Relaxed structures: Zn0.0625Cd0.4375Mg0.5Se/Cd0.375Mg0.625S0.375Te0.625 on GaSb(110)

Each layer is strained to the substrate's lattice, and an alloy is one quasirandom cell.

Bulk Zn0.0625Cd0.4375Mg0.5Se, strained in its (110) plane (7 Cd, 8 Mg, 16 Se and 1 Zn atoms), relaxed in r2SCAN+rVV10:
32
Lattice="8.6394 0 0 0 12.218 0 0 0 8.3213" pbc="T T T"
Se 6.547 4.614 0.989
Se 2.112 4.661 1.043
Cd 4.344 6.116 1.022
Mg 8.636 6.135 1.031
Se 6.593 10.702 1.035
Se 2.035 10.761 0.983
Cd 4.331 12.145 1.029
Zn 8.613 12.185 1.017
Se 8.634 1.396 3.055
Se 4.323 1.541 3.126
Cd 2.118 3.014 3.12
Cd 6.52 3.036 3.124
Se 8.58 7.616 3.125
Cd 2.124 9.155 3.107
Mg 6.508 9.164 3.117
Se 4.368 7.695 3.162
Se 2.151 4.671 5.205
Mg 4.325 6.105 5.205
Mg 8.636 6.105 5.206
Se 6.546 10.659 5.207
Cd 4.343 12.153 5.228
Mg 8.635 12.183 5.209
Se 6.49 4.636 5.257
Se 2.11 10.711 5.258
Se 4.32 7.738 7.228
Se 8.577 1.448 7.336
Se 4.367 1.598 7.291
Cd 2.112 3.006 7.291
Mg 6.509 3.034 7.286
Se 0.002 7.656 7.275
Mg 2.128 9.141 7.287
Mg 6.512 9.143 7.284

Bulk Cd0.375Mg0.625S0.375Te0.625, strained in its (110) plane (6 Cd, 10 Mg, 6 S and 10 Te atoms), relaxed in r2SCAN+rVV10:
32
Lattice="8.6394 0 0 0 12.218 0 0 0 8.8635" pbc="T T T"
Mg 4.493 0.217 1.136
Te 6.428 4.467 1.145
Cd 0.048 6.073 1.09
Te 2.233 4.381 1.186
Cd 4.298 6.252 1.246
Te 2.263 10.754 1.177
S 6.35 10.784 1.194
Cd 8.5 12.211 1.289
Mg 6.276 9.251 3.155
S 4.325 1.444 3.332
Te 8.585 7.705 3.338
S 8.62 1.522 3.363
Mg 2.173 2.69 3.352
S 4.395 7.667 3.377
Mg 2.373 9.033 3.354
Cd 6.447 2.918 3.458
Mg 8.594 0.11 5.34
Mg 4.5 6.128 5.319
Te 2.264 4.443 5.502
S 6.359 4.516 5.463
Cd 8.504 5.922 5.516
Te 6.395 10.743 5.492
Te 2.203 10.793 5.464
Mg 4.323 0.308 5.55
Cd 6.306 3.09 7.584
Te 8.604 1.487 7.745
Te 4.388 7.646 7.69
Te 8.564 7.697 7.713
Mg 2.174 9.255 7.727
S 4.344 1.427 7.775
Mg 2.371 2.863 7.778
Mg 6.45 9.474 7.965

A superlattice of the two layers (26 Cd, 36 Mg, 12 S, 32 Se, 20 Te and 2 Zn atoms), relaxed in r2SCAN:
128
Lattice="8.6394 0 0 0 12.218 0 0 0 34.3696" pbc="T T T"
Cd 4.323 0.049 0.854
Se 2.137 4.561 1.01
Se 6.493 4.587 1.028
Se 2.06 10.805 1.012
Mg 0 5.992 1.131
Cd 4.31 6.099 1.064
Se 6.551 10.768 1.062
Zn 8.608 12.178 1.076
Se 8.63 1.373 3.121
Se 4.312 1.504 3.076
Cd 2.116 2.99 3.141
Cd 6.505 2.989 3.135
Se 8.573 7.589 3.141
Cd 2.123 9.134 3.097
Mg 6.496 9.145 3.093
Se 4.363 7.68 3.191
Se 2.143 4.672 5.209
Mg 4.329 6.095 5.235
Mg 8.616 6.097 5.239
Se 6.541 10.612 5.209
Cd 4.339 12.113 5.188
Mg 8.621 12.134 5.246
Se 6.482 4.616 5.262
Se 2.102 10.677 5.263
Se 8.569 1.421 7.35
Se 4.367 1.559 7.269
Cd 2.112 2.98 7.279
Mg 6.501 3.004 7.276
Se 8.634 7.643 7.3
Se 4.321 7.722 7.256
Mg 2.128 9.118 7.295
Mg 6.508 9.132 7.31
Se 6.536 4.582 9.298
Se 2.039 10.737 9.305
Se 2.106 4.634 9.362
Cd 4.337 6.096 9.37
Mg 8.623 6.097 9.353
Se 6.589 10.677 9.392
Cd 4.33 12.14 9.366
Zn 8.614 12.161 9.359
Se 8.637 1.375 11.39
Cd 6.516 3.007 11.428
Se 8.571 7.572 11.449
Cd 2.119 9.108 11.41
Se 4.318 1.51 11.499
Cd 2.12 3.007 11.453
Se 4.372 7.662 11.524
Mg 6.509 9.132 11.473
Se 2.156 4.676 13.544
Mg 8.627 12.129 13.518
Se 6.483 4.621 13.56
Mg 4.342 6.097 13.587
Mg 8.615 6.098 13.559
Se 6.547 10.616 13.577
Se 2.107 10.676 13.553
Cd 4.346 12.101 13.604
Cd 2.166 2.917 15.545
Mg 6.48 2.921 15.474
Se 8.596 7.752 15.544
Se 8.574 1.437 15.582
Se 4.357 7.734 15.612
Mg 2.161 9.089 15.55
Se 4.4 1.453 15.742
Mg 6.471 9.252 15.757
Te 6.456 4.49 17.748
Cd 0.012 6.192 17.685
Cd 4.319 6.283 17.837
Te 2.242 10.693 17.808
S 6.386 10.691 17.798
Mg 4.507 0.086 17.941
Te 2.189 4.48 17.857
Cd 8.505 12.191 17.862
Mg 6.273 9.259 19.808
S 8.623 1.524 19.939
S 4.335 1.471 20.014
Mg 2.171 2.695 19.969
S 4.395 7.671 20.004
Te 8.582 7.737 19.991
Mg 2.373 9.046 20.027
Cd 6.465 2.968 20.082
Mg 8.609 0.136 21.938
Mg 4.513 6.129 21.948
Te 2.271 4.455 22.115
S 6.372 4.531 22.114
Te 2.219 10.824 22.115
Te 6.408 10.773 22.124
Mg 4.342 0.337 22.215
Cd 8.517 5.943 22.159
Cd 6.323 3.113 24.246
Te 4.375 7.666 24.305
S 4.343 1.464 24.421
Te 8.62 1.502 24.356
Mg 2.374 2.901 24.395
Te 8.566 7.725 24.354
Mg 2.17 9.285 24.376
Mg 6.438 9.482 24.585
Mg 4.493 0.233 26.62
Cd 0.048 6.115 26.611
Te 2.222 4.404 26.674
Te 6.429 4.504 26.664
Cd 4.283 6.279 26.734
Te 2.268 10.769 26.695
S 6.347 10.807 26.66
Cd 8.506 0.012 26.777
Mg 6.257 9.294 28.624
S 4.326 1.477 28.789
Mg 2.171 2.701 28.833
Te 8.577 7.764 28.849
S 8.625 1.54 28.86
S 4.386 7.702 28.861
Mg 2.369 9.081 28.899
Cd 6.454 2.949 28.979
Mg 4.509 6.129 30.779
Mg 8.626 0.162 30.859
Te 6.406 10.812 30.94
Mg 4.32 0.374 31.001
Te 2.269 4.46 30.967
S 6.381 4.537 30.994
Cd 8.527 5.954 31.002
Te 2.218 10.824 31.023
S 4.306 1.602 33.146
Te 4.335 7.669 33.115
Cd 6.37 3.149 33.174
Te 0.013 1.507 33.3
Mg 2.337 3.036 33.344
Te 8.616 7.607 33.284
Mg 2.127 9.307 33.309
Mg 6.505 9.352 33.288
